Relaxed structures: Li4IrO4

Films of Li4IrO4 were cut with (110) or (101) faces. Each has the bulk's composition, and bare surfaces. Indices refer to the conventional cell of the ordered crystal (I4/m). The in-plane lattice was held at the bulk's, and all atoms relaxed.

Li4IrO4 (I4/m), spin-polarized, not the ground state, relaxed in PBEsol:
{"group": "I4/m", "cell": {"a": 7.11, "c": 3.67}, "sites": [["Ir", "2a", 0, 0, 0], ["Li", "8h", 0.1453, 0.6739, 0.5], ["O", "8h", 0.0813, 0.7441, 0]]}

Li4IrO4 (I4/m), spin-polarized, not the ground state, relaxed in r2SCAN:
{"group": "I4/m", "cell": {"a": 7.22, "c": 3.595}, "sites": [["Ir", "2a", 0, 0, 0], ["Li", "8h", 0.1512, 0.6702, 0.5], ["O", "8h", 0.0807, 0.7477, 0]]}

Li4IrO4 (I4/m), spin-polarized, not the ground state, relaxed in r2SCAN+D3(BJ)-ATM:
{"group": "I4/m", "cell": {"a": 7.15, "c": 3.601}, "sites": [["Ir", "2a", 0, 0, 0], ["Li", "8h", 0.1487, 0.6708, 0.5], ["O", "8h", 0.0813, 0.7455, 0]]}

The (110) surface of Li4IrO4 (I4/m), 10.1 Å film, spin-polarized, not the ground state, relaxed in HSE06:
18
Lattice="3.5468 0 0 -1.7734 5.1588 0 0 0 22.769" pbc="T T F"
Li 0 1.611 6.885
O 1.773 1.037 7.181
O 0 3.46 7.941
Li 1.773 2.805 8.097
Ir 1.773 0.013 8.767
O 1.773 1.678 9.721
Li 0 2.493 9.813
O 0 4.294 10.469
Li 1.773 4.284 11.302
Li 1.773 0.875 11.467
O 0 0.865 12.3
Li 0 2.666 12.956
O 1.773 3.48 13.048
Ir 1.773 5.146 14.002
Li 1.773 2.354 14.672
O 0 1.699 14.828
O 1.773 4.122 15.588
Li 0 3.548 15.884

The (110) surface of Li4IrO4 (I4/m), 10.1 Å film, spin-polarized, not the ground state, relaxed in PBEsol:
18
Lattice="3.6702 0 0 -1.8351 5.0279 0 0 0 22.769" pbc="T T F"
Li 0 1.521 7.012
O 1.835 0.995 7.232
O 0 3.302 7.996
Li 1.835 2.773 8.156
Ir 0 5.016 8.835
O 1.835 1.661 9.786
Li 0 2.33 9.891
O 0 4.136 10.549
Li 1.835 4.159 11.228
Li 1.835 0.869 11.541
O 0 0.891 12.22
Li 0 2.698 12.878
O 1.835 3.367 12.983
Ir 0 0.012 13.934
Li 1.835 2.255 14.613
O 0 1.726 14.773
O 1.835 4.033 15.537
Li 0 3.506 15.757

The (110) surface of Li4IrO4 (I4/m), 10.1 Å film, spin-polarized, not the ground state, relaxed in r2SCAN:
18
Lattice="3.5947 0 0 -1.7974 5.1055 0 0 0 22.769" pbc="T T F"
Li 0 1.589 6.919
O 1.797 1.024 7.195
O 0 3.387 7.96
Li 1.797 2.789 8.123
Ir 1.797 0.003 8.794
O 1.797 1.679 9.751
Li 0 2.427 9.85
O 0 4.227 10.509
Li 1.797 4.23 11.273
Li 1.797 0.875 11.496
O 0 0.879 12.26
Li 0 2.679 12.919
O 1.797 3.426 13.018
Ir 1.797 5.102 13.975
Li 1.797 2.317 14.646
O 0 1.718 14.809
O 1.797 4.082 15.574
Li 0 3.516 15.85

The (110) surface of Li4IrO4 (I4/m), 10.1 Å film, spin-polarized, not the ground state, relaxed in r2SCAN+D3(BJ)-ATM:
18
Lattice="3.6026 0 0 -1.8013 5.054 0 0 0 22.769" pbc="T T F"
Li 0 1.576 6.951
O 1.801 1.01 7.217
O 0 3.336 7.98
Li 1.801 2.763 8.154
Ir 0 5.051 8.817
O 1.801 1.67 9.774
Li 0 2.376 9.885
O 0 4.17 10.533
Li 1.801 4.183 11.257
Li 1.801 0.871 11.512
O 0 0.884 12.236
Li 0 2.678 12.884
O 1.801 3.384 12.995
Ir 0 0.003 13.952
Li 1.801 2.291 14.615
O 0 1.718 14.789
O 1.801 4.044 15.552
Li 0 3.478 15.818

The (101) surface of Li4IrO4 (I4/m), 9.8 Å film, spin-polarized, not the ground state, relaxed in HSE06:
27
Lattice="5.4537 0.0336 0 -0.6075 5.4199 0 0 0 21.8353" pbc="T T F"
Li 1.631 1.881 6.819
O 2.381 3.57 7.001
Li 3.229 5.23 7.335
O 0.005 2.501 7.542
Ir 0.76 4.212 7.698
O 2.198 0.513 7.941
Li 3.767 3.034 8.253
O 4.617 4.894 8.524
Li 0.496 1.18 8.873
Li 2.803 0.741 9.811
O 3.544 2.503 10.128
Li 4.436 4.296 10.367
O 1.133 1.452 10.68
Ir 1.942 3.154 10.918
O 2.751 4.857 11.155
Li 4.901 2.047 11.468
O 0.34 3.805 11.707
Li 1.688 0.148 12.024
Li 3.388 5.129 12.963
O 4.721 1.449 13.311
Li 0.116 3.275 13.582
O 2.293 0.376 13.895
Ir 3.124 2.097 14.137
O 3.879 3.808 14.294
Li 0.655 1.079 14.5
O 1.502 2.739 14.835
Li 2.253 4.427 15.016

The (101) surface of Li4IrO4 (I4/m), 9.8 Å film, spin-polarized, not the ground state, relaxed in PBEsol:
27
Lattice="5.3524 -0.0001 0 -0.629 5.3153 0 0 0 21.8353" pbc="T T F"
Li 1.436 1.919 6.675
O 2.207 3.608 6.856
Li 3.085 5.267 7.209
O -0.175 2.521 7.434
Ir 0.604 4.233 7.637
O 2.075 0.64 7.879
Li 3.5 3.016 8.2
O 4.369 4.869 8.508
Li 0.375 1.304 8.855
Li 2.729 0.672 9.751
O 3.479 2.438 10.08
Li 4.381 4.233 10.342
O 1.067 1.375 10.663
Ir 1.887 3.08 10.918
O 2.706 4.784 11.172
Li 4.745 1.926 11.493
O 0.294 3.721 11.755
Li 1.673 0.172 12.084
Li 3.398 4.855 12.98
O 4.756 1.29 13.327
Li 0.273 3.143 13.636
O 2.327 0.204 13.956
Ir 3.169 1.926 14.198
O 3.949 3.639 14.401
Li 0.688 0.892 14.626
O 1.566 2.552 14.979
Li 2.338 4.24 15.16

The (101) surface of Li4IrO4 (I4/m), 9.8 Å film, spin-polarized, not the ground state, relaxed in r2SCAN:
27
Lattice="5.4123 0.02 0 -0.6161 5.3772 0 0 0 21.8353" pbc="T T F"
Li 1.555 1.889 6.746
O 2.323 3.578 6.939
Li 3.181 5.247 7.272
O -0.066 2.496 7.495
Ir 0.701 4.216 7.672
O 2.157 0.566 7.92
Li 3.663 3.021 8.23
O 4.515 4.879 8.525
Li 0.451 1.225 8.863
Li 2.78 0.713 9.786
O 3.525 2.475 10.106
Li 4.412 4.272 10.361
O 1.105 1.413 10.67
Ir 1.919 3.124 10.918
O 2.734 4.835 11.165
Li 4.839 1.995 11.474
O 0.314 3.773 11.729
Li 1.675 0.158 12.049
Li 3.388 5.023 12.972
O 4.736 1.389 13.311
Li 0.176 3.227 13.605
O 2.298 0.305 13.916
Ir 3.138 2.032 14.163
O 3.905 3.752 14.341
Li 0.658 1.001 14.563
O 1.516 2.67 14.897
Li 2.284 4.359 15.089

The (101) surface of Li4IrO4 (I4/m), 9.8 Å film, spin-polarized, not the ground state, relaxed in r2SCAN+D3(BJ)-ATM:
27
Lattice="5.3659 0.0125 0 -0.6181 5.3302 0 0 0 21.8353" pbc="T T F"
Li 1.513 1.882 6.725
O 2.281 3.569 6.909
Li 3.144 5.237 7.258
O -0.105 2.481 7.474
Ir 0.668 4.197 7.666
O 2.128 0.591 7.919
Li 3.59 2.999 8.228
O 4.444 4.849 8.532
Li 0.422 1.245 8.868
Li 2.756 0.695 9.778
O 3.498 2.448 10.097
Li 4.381 4.243 10.361
O 1.083 1.386 10.667
Ir 1.899 3.094 10.918
O 2.714 4.801 11.168
Li 4.782 1.956 11.474
O 0.299 3.739 11.739
Li 1.66 0.162 12.057
Li 3.376 4.942 12.967
O 4.72 1.351 13.303
Li 0.208 3.188 13.608
O 2.288 0.266 13.916
Ir 3.129 1.99 14.169
O 3.903 3.706 14.361
Li 0.654 0.95 14.577
O 1.517 2.618 14.926
Li 2.284 4.305 15.11
